Relaxed structures from a DFT study of CH3C(O)2CHC(C)O adsorbed on Ru(10-11)

They can include metastable forms and reference structures, such as a clean host or a free molecule. Learned potentials proposed many of the starting structures, and made any amorphous part.

A slab (C5H4O3Ru56), relaxed in rev-vdW-DF2 with the first 28 atoms held:
68
Lattice="9.7555 0 0 -4.8777 9.4871 0 0 0 25" pbc="T T F"
Ru 3.493 0 6
Ru 8.371 1.355 6
Ru 3.493 2.711 6
Ru -1.385 4.066 6
Ru 3.493 5.421 6
Ru -1.385 6.777 6
Ru 3.493 8.132 6
Ru 0.866 0 6.343
Ru 5.743 1.355 6.343
Ru 0.866 2.711 6.343
Ru 5.744 4.066 6.343
Ru 0.866 5.421 6.343
Ru 5.744 6.777 6.343
Ru 0.866 8.132 6.343
Ru 7.241 0 8.058
Ru 2.363 1.355 8.058
Ru 7.241 2.711 8.058
Ru 2.363 4.066 8.058
Ru -2.515 5.421 8.058
Ru 2.363 6.777 8.058
Ru -2.515 8.132 8.058
Ru 4.614 0 8.401
Ru -0.264 1.355 8.401
Ru 4.614 2.711 8.401
Ru -0.264 4.066 8.401
Ru 4.614 5.421 8.401
Ru -0.264 6.777 8.401
Ru 4.614 8.132 8.401
Ru 6.091 1.362 10.142
Ru 1.228 2.7 10.126
Ru 6.078 4.068 10.135
Ru 1.239 5.42 10.143
Ru 6.096 6.776 10.129
Ru 1.225 8.153 10.132
Ru -3.651 9.486 10.153
Ru 8.349 0.016 10.482
Ru 3.463 1.357 10.485
Ru -1.389 2.732 10.5
Ru 3.455 4.066 10.491
Ru -1.408 5.423 10.464
Ru 3.453 6.782 10.476
Ru -1.416 8.136 10.469
Ru 0.144 1.329 12.146
Ru 5.011 2.732 12.127
Ru 4.973 5.424 12.128
Ru 4.985 8.141 12.126
Ru 5.016 0.027 12.156
Ru 0.146 4.017 12.209
Ru 0.128 6.851 12.163
Ru 7.235 1.373 12.411
Ru 2.339 2.658 12.41
Ru 2.388 8.188 12.426
Ru 7.232 4.039 12.482
Ru 2.358 5.422 12.497
Ru -2.571 6.719 12.494
Ru 2.339 0.015 12.653
C -1.172 5.4 13.267
O 4.044 0.07 13.982
C -0.082 5.896 14.079
O -2.372 7.937 14.131
O 0.999 5.047 14.155
C 0.045 7.309 14.325
C -1.085 8.295 14.646
H 0.99 7.604 14.804
C -1.216 8.553 16.137
H -2.003 9.301 16.306
H -0.267 8.935 16.536
H -1.482 7.621 16.654

A slab (C5H4O3Ru56), relaxed in rev-vdW-DF2 with the first 28 atoms held:
68
Lattice="9.7555 0 0 -4.8777 9.4871 0 0 0 25" pbc="T T F"
Ru 3.493 0 6
Ru 8.371 1.355 6
Ru 3.493 2.711 6
Ru -1.385 4.066 6
Ru 3.493 5.421 6
Ru -1.385 6.777 6
Ru 3.493 8.132 6
Ru 0.866 0 6.343
Ru 5.743 1.355 6.343
Ru 0.866 2.711 6.343
Ru 5.744 4.066 6.343
Ru 0.866 5.421 6.343
Ru 5.744 6.777 6.343
Ru 0.866 8.132 6.343
Ru 7.241 0 8.058
Ru 2.363 1.355 8.058
Ru 7.241 2.711 8.058
Ru 2.363 4.066 8.058
Ru -2.515 5.421 8.058
Ru 2.363 6.777 8.058
Ru -2.515 8.132 8.058
Ru 4.614 0 8.401
Ru -0.264 1.355 8.401
Ru 4.614 2.711 8.401
Ru -0.264 4.066 8.401
Ru 4.614 5.421 8.401
Ru -0.264 6.777 8.401
Ru 4.614 8.132 8.401
Ru 1.238 0.005 10.132
Ru 1.254 2.69 10.097
Ru 1.231 5.427 10.14
Ru 6.087 1.356 10.15
Ru 6.111 4.077 10.177
Ru 6.11 6.785 10.159
Ru 1.217 8.143 10.155
Ru 8.35 0.015 10.473
Ru 3.484 1.36 10.491
Ru 8.334 2.724 10.467
Ru 3.467 4.068 10.477
Ru -1.421 5.444 10.492
Ru 3.454 6.778 10.473
Ru -1.409 8.137 10.493
Ru 0.144 1.357 12.117
Ru 5.04 2.746 12.132
Ru 0.146 3.952 12.108
Ru 4.964 5.422 12.126
Ru 5.001 8.142 12.113
Ru 5.029 0.03 12.182
Ru 0.12 6.892 12.25
Ru 7.25 1.381 12.417
Ru 2.362 2.669 12.397
Ru 2.41 8.2 12.428
Ru 7.277 4.056 12.513
Ru 2.345 5.419 12.503
Ru 2.317 0.074 12.601
Ru -2.604 6.749 12.553
C 0.555 5.238 13.519
O 3.962 0.159 13.973
O -1.794 5.471 14.086
C -0.52 5.967 14.13
O -2.564 8.127 14.116
C -0.239 7.363 14.381
C -1.274 8.43 14.67
H 0.727 7.566 14.856
C -1.435 8.732 16.148
H 2.703 0.046 16.273
H -0.474 9.055 16.57
H -1.779 7.83 16.673

A slab (C5H4O3Ru56), relaxed in rev-vdW-DF2 with the first 28 atoms held:
68
Lattice="9.7555 0 0 -4.8777 9.4871 0 0 0 25" pbc="T T F"
Ru 3.493 0 6
Ru 8.371 1.355 6
Ru 3.493 2.711 6
Ru -1.385 4.066 6
Ru 3.493 5.421 6
Ru -1.385 6.777 6
Ru 3.493 8.132 6
Ru 0.866 0 6.343
Ru 5.743 1.355 6.343
Ru 0.866 2.711 6.343
Ru 5.744 4.066 6.343
Ru 0.866 5.421 6.343
Ru 5.744 6.777 6.343
Ru 0.866 8.132 6.343
Ru 7.241 0 8.058
Ru 2.363 1.355 8.058
Ru 7.241 2.711 8.058
Ru 2.363 4.066 8.058
Ru -2.515 5.421 8.058
Ru 2.363 6.777 8.058
Ru -2.515 8.132 8.058
Ru 4.614 0 8.401
Ru -0.264 1.355 8.401
Ru 4.614 2.711 8.401
Ru -0.264 4.066 8.401
Ru 4.614 5.421 8.401
Ru -0.264 6.777 8.401
Ru 4.614 8.132 8.401
Ru 6.078 1.357 10.134
Ru 1.24 2.709 10.143
Ru 6.096 4.065 10.13
Ru 1.225 5.442 10.132
Ru 1.213 8.138 10.142
Ru -3.65 9.476 10.126
Ru 6.104 6.775 10.153
Ru 8.367 0.021 10.5
Ru 3.455 1.355 10.491
Ru 8.348 2.712 10.464
Ru 3.453 4.072 10.476
Ru -1.416 5.425 10.469
Ru 3.472 6.792 10.483
Ru -1.415 8.133 10.485
Ru 5.01 0.021 12.127
Ru 4.972 2.714 12.128
Ru 4.986 5.43 12.126
Ru 5.022 8.105 12.146
Ru 0.146 1.306 12.209
Ru 0.129 4.139 12.163
Ru 0.138 6.803 12.156
Ru 2.389 5.477 12.426
Ru 2.357 8.149 12.411
Ru -2.538 9.434 12.41
Ru 7.231 1.328 12.482
Ru 2.358 2.711 12.497
Ru 7.185 4.008 12.494
Ru -2.539 6.791 12.655
C -1.173 2.688 13.267
O -0.833 6.846 13.983
C -0.082 3.184 14.078
O -2.371 5.225 14.131
O 0.999 2.335 14.154
C 0.045 4.597 14.325
C -1.084 5.583 14.646
H 0.99 4.891 14.803
C -1.217 5.836 16.137
H -2.005 6.582 16.307
H -0.268 6.214 16.541
H -1.483 4.901 16.649

A slab (C5H4O3Ru56), relaxed in rev-vdW-DF2 with the first 28 atoms held:
68
Lattice="9.7555 0 0 -4.8777 9.4871 0 0 0 25" pbc="T T F"
Ru 3.493 0 6
Ru 8.371 1.355 6
Ru 3.493 2.711 6
Ru -1.385 4.066 6
Ru 3.493 5.421 6
Ru -1.385 6.777 6
Ru 3.493 8.132 6
Ru 0.866 0 6.343
Ru 5.743 1.355 6.343
Ru 0.866 2.711 6.343
Ru 5.744 4.066 6.343
Ru 0.866 5.421 6.343
Ru 5.744 6.777 6.343
Ru 0.866 8.132 6.343
Ru 7.241 0 8.058
Ru 2.363 1.355 8.058
Ru 7.241 2.711 8.058
Ru 2.363 4.066 8.058
Ru -2.515 5.421 8.058
Ru 2.363 6.777 8.058
Ru -2.515 8.132 8.058
Ru 4.614 0 8.401
Ru -0.264 1.355 8.401
Ru 4.614 2.711 8.401
Ru -0.264 4.066 8.401
Ru 4.614 5.421 8.401
Ru -0.264 6.777 8.401
Ru 4.614 8.132 8.401
Ru 6.092 1.365 10.13
Ru 6.097 4.059 10.135
Ru 1.238 5.432 10.109
Ru 6.091 6.781 10.148
Ru 1.216 8.149 10.143
Ru 1.251 2.73 10.179
Ru -3.643 9.485 10.172
Ru 8.36 0.015 10.504
Ru 3.445 1.347 10.506
Ru 8.367 2.694 10.472
Ru 3.475 4.083 10.461
Ru -1.406 5.411 10.478
Ru 3.469 6.791 10.483
Ru -1.405 8.118 10.47
Ru 5.011 2.727 12.119
Ru 4.992 5.398 12.141
Ru 0.11 6.794 12.126
Ru 5.019 8.109 12.138
Ru 0.142 9.484 12.132
Ru 0.159 1.31 12.208
Ru 0.136 4.088 12.196
Ru 2.315 5.442 12.406
Ru -2.548 6.753 12.411
Ru 2.332 8.109 12.411
Ru 7.205 1.343 12.498
Ru 2.439 2.754 12.536
Ru 7.243 4.121 12.477
Ru -2.437 9.439 12.545
C -1.07 2.897 13.313
C 8.715 1.767 14.24
O 2.394 0.273 14.446
C 0.168 0.964 14.361
O 2.017 2.566 14.4
O 7.552 1.228 14.554
H 4.79 9.438 14.71
C 1.554 1.331 14.902
C 1.608 1.381 16.424
H 2.647 1.539 16.741
H 1.242 0.436 16.845
H 0.986 2.209 16.789
